Relaxed structures: Cs2ZnSnTe4

In Cs2ZnSnTe4, every Sn atom was replaced by Si, Ti or Ge. Each began in the structure of Cs2ZnSnTe4, and the atoms and the lattice relaxed within its symmetry.

Cs2ZnSnTe4 (I-42m), relaxed in r2SCAN+SOC (our DFT code):
{"group": "I-42m", "cell": {"a": 9.223, "c": 7.376}, "sites": [["Cs", "4c", 0, 0.5, 0], ["Sn", "2b", 0, 0, 0.5], ["Te", "8i", 0.157, 0.157, 0.7557], ["Zn", "2a", 0, 0, 0]]}

Cs2ZnSnTe4 (I-42m), relaxed in vdW-DF-C09 (SIESTA):
{"group": "I-42m", "cell": {"a": 8.952, "c": 7.299}, "sites": [["Cs", "4c", 0, 0.5, 0], ["Sn", "2b", 0, 0, 0.5], ["Te", "8i", 0.1662, 0.1662, 0.756], ["Zn", "2a", 0, 0, 0]]}

Cs2ZnSiTe4 (I-42m), relaxed in PBEsol (our DFT code):
{"group": "I-42m", "cell": {"a": 8.933, "c": 7.055}, "sites": [["Cs", "4c", 0, 0.5, 0], ["Si", "2b", 0, 0, 0.5], ["Te", "8i", 0.1528, 0.1528, 0.7346], ["Zn", "2a", 0, 0, 0]]}

Cs2ZnSiTe4 (I-42m), relaxed in r2SCAN (our DFT code):
{"group": "I-42m", "cell": {"a": 9.157, "c": 7.15}, "sites": [["Cs", "4c", 0, 0.5, 0], ["Si", "2b", 0, 0, 0.5], ["Te", "8i", 0.149, 0.149, 0.7328], ["Zn", "2a", 0, 0, 0]]}

Cs2ZnSiTe4 (I-42m), relaxed in r2SCAN+SOC (our DFT code):
{"group": "I-42m", "cell": {"a": 9.155, "c": 7.159}, "sites": [["Cs", "4c", 0, 0.5, 0], ["Si", "2b", 0, 0, 0.5], ["Te", "8i", 0.1491, 0.1491, 0.733], ["Zn", "2a", 0, 0, 0]]}

Cs2ZnTiTe4 (I-42m), relaxed in PBEsol (our DFT code):
{"group": "I-42m", "cell": {"a": 9.051, "c": 6.895}, "sites": [["Cs", "4c", 0, 0.5, 0], ["Te", "8i", 0.158, 0.158, 0.7432], ["Ti", "2b", 0, 0, 0.5], ["Zn", "2a", 0, 0, 0]]}

Cs2ZnTiTe4 (I-42m), relaxed in r2SCAN (our DFT code):
{"group": "I-42m", "cell": {"a": 9.275, "c": 7.042}, "sites": [["Cs", "4c", 0, 0.5, 0], ["Te", "8i", 0.1538, 0.1538, 0.7428], ["Ti", "2b", 0, 0, 0.5], ["Zn", "2a", 0, 0, 0]]}

Cs2ZnTiTe4 (I-42m), relaxed in r2SCAN+SOC (our DFT code):
{"group": "I-42m", "cell": {"a": 9.272, "c": 7.043}, "sites": [["Cs", "4c", 0, 0.5, 0], ["Te", "8i", 0.1539, 0.1539, 0.7429], ["Ti", "2b", 0, 0, 0.5], ["Zn", "2a", 0, 0, 0]]}

Cs2ZnGeTe4 (I-42m), relaxed in PBEsol (our DFT code):
{"group": "I-42m", "cell": {"a": 8.941, "c": 7.114}, "sites": [["Cs", "4c", 0, 0.5, 0], ["Ge", "2b", 0, 0, 0.5], ["Te", "8i", 0.1557, 0.1557, 0.742], ["Zn", "2a", 0, 0, 0]]}

Cs2ZnGeTe4 (I-42m), relaxed in r2SCAN (our DFT code):
{"group": "I-42m", "cell": {"a": 9.168, "c": 7.216}, "sites": [["Cs", "4c", 0, 0.5, 0], ["Ge", "2b", 0, 0, 0.5], ["Te", "8i", 0.1515, 0.1515, 0.74], ["Zn", "2a", 0, 0, 0]]}

Cs2ZnGeTe4 (I-42m), relaxed in r2SCAN+SOC (our DFT code):
{"group": "I-42m", "cell": {"a": 9.166, "c": 7.227}, "sites": [["Cs", "4c", 0, 0.5, 0], ["Ge", "2b", 0, 0, 0.5], ["Te", "8i", 0.1517, 0.1517, 0.7404], ["Zn", "2a", 0, 0, 0]]}

Cs2ZnGeTe4 (I-42m), relaxed in vdW-DF-C09 (SIESTA):
{"group": "I-42m", "cell": {"a": 8.899, "c": 7.174}, "sites": [["Cs", "4c", 0, 0.5, 0], ["Ge", "2b", 0, 0, 0.5], ["Te", "8i", 0.1606, 0.1606, 0.7417], ["Zn", "2a", 0, 0, 0]]}

Cs2ZnGeTe4 (I-42m), held on the lattice of Cs2ZnSnTe4, relaxed in HSE06 (our DFT code):
{"group": "I-42m", "cell": {"a": 9.261, "c": 7.386}, "sites": [["Cs", "4c", 0, 0.5, 0], ["Ge", "2b", 0, 0, 0.5], ["Te", "8i", 0.1485, 0.1485, 0.7369], ["Zn", "2a", 0, 0, 0]]}

Cs2ZnGeTe4 (I-42m), held on the lattice of Cs2ZnSnTe4, relaxed in PBEsol (our DFT code):
{"group": "I-42m", "cell": {"a": 8.998, "c": 7.25}, "sites": [["Cs", "4c", 0, 0.5, 0], ["Ge", "2b", 0, 0, 0.5], ["Te", "8i", 0.1536, 0.1536, 0.7412], ["Zn", "2a", 0, 0, 0]]}

Cs2ZnGeTe4 (I-42m), held on the lattice of Cs2ZnSnTe4, relaxed in r2SCAN (our DFT code):
{"group": "I-42m", "cell": {"a": 9.226, "c": 7.364}, "sites": [["Cs", "4c", 0, 0.5, 0], ["Ge", "2b", 0, 0, 0.5], ["Te", "8i", 0.1495, 0.1495, 0.7391], ["Zn", "2a", 0, 0, 0]]}

Cs2ZnGeTe4 (I-42m), held on the lattice of Cs2ZnSnTe4, relaxed in r2SCAN+SOC (our DFT code):
{"group": "I-42m", "cell": {"a": 9.224, "c": 7.377}, "sites": [["Cs", "4c", 0, 0.5, 0], ["Ge", "2b", 0, 0, 0.5], ["Te", "8i", 0.1497, 0.1497, 0.7395], ["Zn", "2a", 0, 0, 0]]}
